Relaxed structures from a DFT study of the gas-phase ligand exchange Ru(Me-amd)2(CO)2 + BH3 → RuH(Me-amd)(CO)2 + BH2N(C(CH3)(NCH3))(CH3); Me-amd: N,N'-dimethylacetamidinate

They can include metastable forms and fragments. Learned potentials proposed many of the starting structures.

The products' complex (1 B, 10 C, 21 H, 4 N, 2 O and 1 Ru atoms, singlet), relaxed in ωB97X-D3(BJ):
39
pbc="F F F"
Ru -1.591 0.53 -1.102
C -1.119 -2.436 -0.432
H -0.455 -3.242 -0.086
H -1.718 -2.808 -1.281
H -1.82 -2.206 0.382
N -0.411 -1.22 -0.796
C 0.861 -1.233 -1.082
C 1.634 -2.53 -1.184
H 2.581 -2.403 -1.716
H 1.865 -2.907 -0.174
H 1.046 -3.298 -1.704
N 1.49 -0.058 -1.265
C 2.86 -0.009 -1.758
H 3.112 1.04 -1.951
H 3.595 -0.405 -1.034
H 2.979 -0.556 -2.707
C 2.031 1.263 1.555
H 2.022 2.015 2.359
H 2.36 0.3 1.986
H 2.787 1.575 0.824
N 0.75 1.157 0.868
C -0.369 0.944 1.583
C -0.237 0.919 3.091
H -1.16 0.598 3.581
H 0.565 0.231 3.392
H 0.027 1.919 3.47
N -1.522 0.773 0.993
C -2.745 0.653 1.779
H -3.603 0.735 1.104
H -2.84 1.446 2.54
H -2.819 -0.327 2.285
C -1.625 0.145 -2.933
O -1.637 -0.138 -4.044
C -2.738 1.997 -1.294
O -3.465 2.878 -1.39
B 0.855 1.232 -0.677
H -2.906 -0.373 -0.963
H 1.569 2.166 -0.975
H -0.208 1.635 -1.244

An intermediate (1 B, 10 C, 21 H, 4 N, 2 O and 1 Ru atoms, singlet), relaxed in ωB97X-D3(BJ):
39
pbc="F F F"
Ru 1.466 -0.706 -0.027
C 0.221 -2.799 2.214
H 0.925 -3.538 1.804
H 0.328 -2.824 3.313
H -0.801 -3.145 1.965
N 0.527 -1.505 1.664
C 0.027 -0.348 2.07
C -0.988 -0.176 3.166
H -1.95 0.145 2.734
H -0.667 0.607 3.869
H -1.15 -1.108 3.722
N 0.514 0.642 1.343
C -0.009 1.983 1.382
H 0.659 2.644 0.817
H -1.016 2.057 0.926
H -0.078 2.372 2.414
C -1.345 -1.768 -0.789
H -2.056 -1.554 0.03
H -1.921 -2.009 -1.697
H -0.793 -2.673 -0.507
N -0.395 -0.689 -0.996
C -0.729 0.406 -1.642
C -2.14 0.646 -2.131
H -2.839 -0.117 -1.776
H -2.498 1.625 -1.781
H -2.169 0.662 -3.231
N 0.179 1.352 -1.878
C -0.201 2.592 -2.538
H -0.652 2.424 -3.53
H -0.905 3.187 -1.93
H 0.705 3.193 -2.681
C 3.112 -0.507 0.879
O 4.098 -0.353 1.433
C 2.026 -2.234 -0.952
O 2.328 -3.197 -1.493
B 1.693 1.254 -1.54
H 2.037 1.994 -0.648
H 2.353 1.444 -2.545
H 2.104 0.021 -1.433

The reactants' complex (1 B, 10 C, 21 H, 4 N, 2 O and 1 Ru atoms, singlet), relaxed in ωB97X-D3(BJ):
39
pbc="F F F"
Ru 0.919 -0.694 -0.542
C -0.842 1.583 0.852
H -0.745 2.227 -0.032
H -1.725 0.941 0.729
H -0.971 2.238 1.729
N 0.393 0.798 0.963
C 0.362 -0.224 1.948
C -0.125 0.048 3.335
H 0.335 0.984 3.682
H 0.115 -0.763 4.032
H -1.217 0.191 3.321
N 0.808 -1.316 1.45
C 1.043 -2.562 2.142
H 0.462 -3.359 1.654
H 2.11 -2.822 2.056
H 0.772 -2.521 3.206
C 0.802 1.443 -2.965
H 0.087 1.834 -3.706
H 1.113 2.276 -2.31
H 1.696 1.097 -3.508
N 0.252 0.361 -2.191
C -1.023 0.06 -2.009
C -2.192 0.644 -2.753
H -2.909 -0.147 -3.014
H -2.715 1.374 -2.114
H -1.879 1.152 -3.674
N -1.138 -0.825 -1.028
C -2.378 -1.397 -0.575
H -3.174 -0.642 -0.433
H -2.768 -2.169 -1.266
H -2.213 -1.885 0.398
C 2.766 -0.276 -0.526
O 3.884 -0.072 -0.636
C 1.269 -2.231 -1.534
O 1.45 -3.196 -2.124
B 1.643 1.8 1.304
H 1.888 2.398 0.27
H 2.57 1.097 1.673
H 1.274 2.555 2.196
